Relaxed structures: F-43m CuBr(100) on Fd-3m ZnGa2O4(100)

2 cells of CuBr(100) on 1 of ZnGa2O4(100), with [001] along [011]; the film is strained by +4.6% and +4.6% in the plane and −8.0% along its normal. The learned potential PET-MAD placed the film on the substrate, for up to three pairs of terminations. DFT then relaxed up to 6 Å on each side of the interface, with the rest of the substrate held and the rest of the film rigid, and the same atoms of each slab alone.

The interface (16 Br, 16 Cu, 18 Ga, 36 O and 9 Zn atoms), relaxed in r2SCAN+rVV10:
95
Lattice="5.8848 0 0 0 5.8848 0 0 0 53.76" pbc="T T F"
O 1.43 2.676 6.736
O 4.224 3.878 6.755
Ga 5.842 3.439 7.099
Zn 2.922 2.997 7.792
O 0.058 4.543 8.845
O 5.827 1.24 8.894
O 2.95 1.308 9.018
Ga 4.431 5.833 9.042
Ga 1.42 0.058 9.096
O 2.896 4.616 9.1
Zn 0.006 2.873 10.023
O 1.605 0.027 11.03
O 4.273 5.873 11.001
Ga 2.963 1.48 11.055
O 4.279 2.945 11.149
Ga 2.927 4.418 11.073
O 1.61 2.937 11.152
Zn 5.872 0.001 12.137
O 2.942 1.605 13.05
O 2.942 4.279 13.05
Ga 1.471 2.942 13.144
Ga 4.414 2.942 13.144
O 0 1.605 13.239
O 0 4.279 13.239
Zn 2.942 0 14.185
O 1.337 2.942 15.13
O 4.548 2.942 15.13
Ga 0 1.471 15.225
Ga 0 4.414 15.225
O 1.337 0 15.32
O 4.548 0 15.32
Zn 2.942 2.942 16.265
O 0 1.337 17.211
O 0 4.548 17.211
Ga 1.471 0 17.306
Ga 4.414 0 17.306
O 2.942 1.337 17.401
O 2.942 4.548 17.401
Zn 0 2.942 18.346
O 1.605 0 19.291
O 4.279 0 19.291
Ga 2.942 1.471 19.386
Ga 2.942 4.414 19.386
O 1.605 2.942 19.481
O 4.279 2.942 19.481
Zn 5.884 0.029 20.411
O 2.94 1.609 21.38
O 2.939 4.265 21.377
Ga 1.471 2.928 21.467
Ga 4.417 2.935 21.456
O 0.019 4.272 21.485
O 0.011 1.618 21.565
Zn 2.977 5.88 22.511
Ga 5.873 4.491 23.401
O 1.256 2.985 23.489
O 4.569 2.985 23.465
O 4.629 5.877 23.503
Ga 5.826 1.455 23.573
O 1.372 0.011 23.721
Zn 2.948 3.087 24.572
Ga 2.049 0.171 25.591
O 2.829 1.736 25.876
O 2.821 4.478 25.91
Br 5.692 0.766 26.27
Cu 1.98 2.768 27.328
Cu 4.164 4.338 27.277
Br 0.135 3.668 28.561
Br 2.944 0.395 28.753
Cu 3.958 2.498 29.007
Cu 1.799 5.368 30.654
Br 5.724 0.606 31.222
Br 2.962 3.368 31.179
Cu 1.441 1.947 32.481
Cu 4.383 4.89 32.481
Br 2.912 0.476 33.774
Br 5.855 3.419 33.774
Cu 4.383 1.947 35.068
Cu 1.441 4.89 35.068
Br 5.855 0.476 36.361
Br 2.912 3.419 36.361
Cu 1.441 1.947 37.655
Cu 4.383 4.89 37.655
Br 2.912 0.476 38.948
Br 5.855 3.419 38.948
Cu 4.383 1.947 40.242
Cu 1.441 4.89 40.242
Br 5.855 0.476 41.535
Br 2.912 3.419 41.535
Cu 1.459 1.961 42.884
Cu 4.362 4.875 42.885
Br 2.916 0.483 44.145
Br 5.859 3.424 44.137
Cu 3.824 2.525 45.125
Cu 2.009 4.328 45.127
Br 2.91 3.419 47.051

The strained slab of F-43m CuBr(100) alone (16 Br and 16 Cu atoms), relaxed in r2SCAN+rVV10:
32
Lattice="5.8848 0 0 0 5.8848 0 0 0 34.56" pbc="T T F"
Br 5.698 0.616 6.64
Cu 1.35 0.748 8.307
Cu 5.238 5.161 8.491
Br 0.08 3.159 9.452
Br 3.209 0.381 9.589
Cu 1.287 4.996 10.394
Cu 4.437 2.107 11.034
Br 0.013 0.432 12.077
Br 2.828 3.496 12.071
Cu 1.443 1.938 13.35
Cu 4.386 4.88 13.35
Br 2.914 0.467 14.643
Br 5.857 3.409 14.643
Cu 4.386 1.938 15.937
Cu 1.443 4.88 15.937
Br 5.857 0.467 17.23
Br 2.914 3.409 17.23
Cu 1.443 1.938 18.524
Cu 4.386 4.88 18.524
Br 2.914 0.467 19.817
Br 5.857 3.409 19.817
Cu 4.386 1.938 21.111
Cu 1.443 4.88 21.111
Br 5.857 0.467 22.404
Br 2.914 3.409 22.404
Cu 1.461 1.951 23.753
Cu 4.364 4.866 23.754
Br 2.919 0.473 25.014
Br 5.861 3.414 25.005
Cu 3.826 2.515 25.994
Cu 2.011 4.318 25.996
Br 2.912 3.409 27.92

The interface (16 Br, 16 Cu, 18 Ga, 36 O and 9 Zn atoms), relaxed in r2SCAN+rVV10:
95
Lattice="5.8848 0 0 0 5.8848 0 0 0 51.84" pbc="T T F"
O 1.332 3.342 6.518
O 4.409 5.254 6.906
Ga 5.814 4.226 6.99
Zn 2.412 2.984 7.986
Ga 4.343 5.882 8.707
O 5.83 1.241 8.835
O 2.846 1.336 8.924
O 0.041 4.487 8.922
O 2.821 4.586 9.061
Ga 1.335 0.024 9.152
Zn 5.871 2.815 9.988
O 4.246 0.009 10.867
O 1.597 0.03 11.03
Ga 2.969 1.47 11.019
Ga 2.954 4.426 11.02
O 1.618 2.926 11.104
O 4.271 2.94 11.103
Zn 5.804 0 12.064
O 2.942 1.605 12.999
O 2.942 4.279 12.999
Ga 1.471 2.942 13.094
Ga 4.414 2.942 13.094
O 0 1.605 13.189
O 0 4.279 13.189
Zn 2.942 0 14.134
O 1.337 2.942 15.079
O 4.548 2.942 15.079
Ga 0 1.471 15.174
Ga 0 4.414 15.174
O 1.337 0 15.269
O 4.548 0 15.269
Zn 2.942 2.942 16.215
O 0 1.337 17.16
O 0 4.548 17.16
Ga 1.471 0 17.255
Ga 4.414 0 17.255
O 2.942 1.337 17.35
O 2.942 4.548 17.35
Zn 0 2.942 18.295
O 1.605 0 19.24
O 4.279 0 19.24
Ga 2.942 1.471 19.335
Ga 2.942 4.414 19.335
O 1.605 2.942 19.43
O 4.279 2.942 19.43
Zn 0 5.825 20.372
O 2.95 1.617 21.32
O 2.943 4.275 21.324
O 5.876 1.604 21.42
Ga 1.465 2.957 21.416
Ga 4.418 2.961 21.403
O 5.882 4.253 21.549
Zn 3.029 5.88 22.45
Ga 5.866 1.357 23.313
O 1.298 2.846 23.388
O 4.551 2.872 23.446
O 4.626 5.865 23.544
O 1.383 0.015 23.569
Ga 5.833 4.373 23.657
Zn 2.935 2.516 24.433
O 0.413 4.46 25.495
Ga 1.663 5.767 25.49
O 2.649 1.318 25.821
Br 5.614 1.398 26.907
Br 3.197 4.242 26.878
Cu 0.031 3.833 27.278
Cu 2.013 2.191 27.538
Cu 4.546 5.727 28.386
Br 2.908 1.248 29.577
Br 0.012 4.166 29.663
Cu 4.318 2.742 30.894
Cu 1.432 5.742 30.914
Br 5.819 1.281 32.198
Br 2.877 4.223 32.198
Cu 1.406 2.752 33.491
Cu 4.348 5.695 33.491
Br 2.877 1.281 34.785
Br 5.819 4.223 34.785
Cu 4.348 2.752 36.078
Cu 1.406 5.695 36.078
Br 5.819 1.281 37.372
Br 2.877 4.223 37.372
Cu 1.406 2.752 38.665
Cu 4.348 5.695 38.665
Br 2.877 1.281 39.959
Br 5.819 4.223 39.959
Cu 4.348 2.752 41.252
Cu 1.406 5.695 41.252
Br 5.772 1.246 42.528
Br 2.841 4.175 42.528
Cu 1.375 2.497 43.97
Cu 4.066 5.62 44.04
Cu 1.566 0.029 44.819
Br 5.874 4.277 45.092
Br 3.172 1.58 45.318

The strained slab of F-43m CuBr(100) alone (16 Br and 16 Cu atoms), relaxed in r2SCAN+rVV10:
32
Lattice="5.8848 0 0 0 5.8848 0 0 0 32" pbc="T T F"
Br 2.558 4.548 6.753
Br 5.739 1.37 7.018
Cu 4.123 2.975 7.254
Cu 1.67 2.736 8.115
Cu 4.38 5.434 8.098
Br 2.901 1.228 9.548
Br 5.882 4.213 9.549
Cu 4.308 2.803 10.76
Cu 1.375 5.74 10.874
Br 5.801 1.317 12.125
Br 2.858 4.259 12.125
Cu 1.387 2.788 13.419
Cu 4.33 5.73 13.419
Br 2.858 1.317 14.712
Br 5.801 4.259 14.712
Cu 4.33 2.788 16.006
Cu 1.387 5.73 16.006
Br 5.801 1.317 17.299
Br 2.858 4.259 17.299
Cu 1.387 2.788 18.593
Cu 4.33 5.73 18.593
Br 2.858 1.317 19.887
Br 5.801 4.259 19.887
Cu 4.33 2.788 21.18
Cu 1.387 5.73 21.18
Br 5.754 1.282 22.456
Br 2.822 4.21 22.456
Cu 1.356 2.533 23.897
Cu 4.047 5.655 23.968
Cu 1.548 0.065 24.747
Br 5.855 4.312 25.019
Br 3.153 1.616 25.245

The interface (16 Br, 16 Cu, 18 Ga, 36 O and 9 Zn atoms), relaxed in r2SCAN+rVV10:
95
Lattice="5.8848 0 0 0 5.8848 0 0 0 53.76" pbc="T T F"
O 1.332 3.342 6.562
Ga 5.814 4.226 7.034
O 4.409 5.254 6.95
Zn 2.412 2.984 8.03
Ga 4.343 5.882 8.751
O 5.83 1.241 8.88
O 2.846 1.336 8.968
O 0.041 4.487 8.966
O 2.821 4.586 9.106
Ga 1.335 0.024 9.196
Zn 5.871 2.815 10.033
O 4.246 0.009 10.912
O 1.597 0.03 11.074
Ga 2.969 1.47 11.063
O 1.618 2.926 11.148
O 4.271 2.94 11.148
Ga 2.954 4.426 11.064
Zn 5.804 0 12.108
O 2.942 1.605 13.043
O 2.942 4.279 13.043
Ga 1.471 2.942 13.138
Ga 4.414 2.942 13.138
O 0 1.605 13.233
O 0 4.279 13.233
Zn 2.942 0 14.178
O 1.337 2.942 15.124
O 4.548 2.942 15.124
Ga 0 1.471 15.219
Ga 0 4.414 15.219
O 1.337 0 15.313
O 4.548 0 15.313
Zn 2.942 2.942 16.259
O 0 1.337 17.204
O 0 4.548 17.204
Ga 1.471 0 17.299
Ga 4.414 0 17.299
O 2.942 1.337 17.394
O 2.942 4.548 17.394
Zn 0 2.942 18.34
O 1.605 0 19.285
O 4.279 0 19.285
Ga 2.942 1.471 19.38
Ga 2.942 4.414 19.38
O 1.605 2.942 19.475
O 4.279 2.942 19.475
Zn 0.002 5.816 20.412
O 2.95 1.621 21.363
O 2.949 4.266 21.367
O 0.007 1.594 21.464
Ga 4.423 2.945 21.45
Ga 1.462 2.968 21.463
O 5.869 4.25 21.603
Zn 3.063 5.88 22.454
Ga 0.024 1.339 23.352
O 4.551 2.831 23.49
O 1.286 2.851 23.45
O 1.422 5.849 23.566
O 4.632 5.881 23.608
Ga 5.799 4.358 23.733
Zn 2.92 2.525 24.514
Ga 1.823 5.603 25.431
O 0.353 4.559 25.596
O 2.233 1.379 25.882
Br 3.422 4.123 26.369
Cu 5.468 5.5 27.106
Cu 1.476 2.197 27.365
Br 4.197 0.818 28.661
Br 0.899 3.755 28.925
Cu 2.717 5.19 29.855
Cu 5.517 2.093 30.257
Br 1.211 0.644 31.353
Br 4.02 3.684 31.358
Cu 2.604 2.175 32.648
Cu 5.547 5.117 32.648
Br 4.075 0.704 33.941
Br 1.133 3.646 33.941
Cu 5.547 2.175 35.235
Cu 2.604 5.117 35.235
Br 1.133 0.704 36.529
Br 4.075 3.646 36.529
Cu 2.604 2.175 37.822
Cu 5.547 5.117 37.822
Br 4.075 0.704 39.116
Br 1.133 3.646 39.116
Cu 5.547 2.175 40.409
Cu 2.604 5.117 40.409
Br 1.133 0.704 41.703
Br 4.075 3.646 41.703
Cu 2.583 2.161 43.053
Cu 5.565 5.131 43.051
Br 4.079 0.709 44.304
Br 1.137 3.652 44.313
Cu 0.23 1.613 45.295
Cu 2.045 5.695 45.292
Br 1.131 0.704 47.218
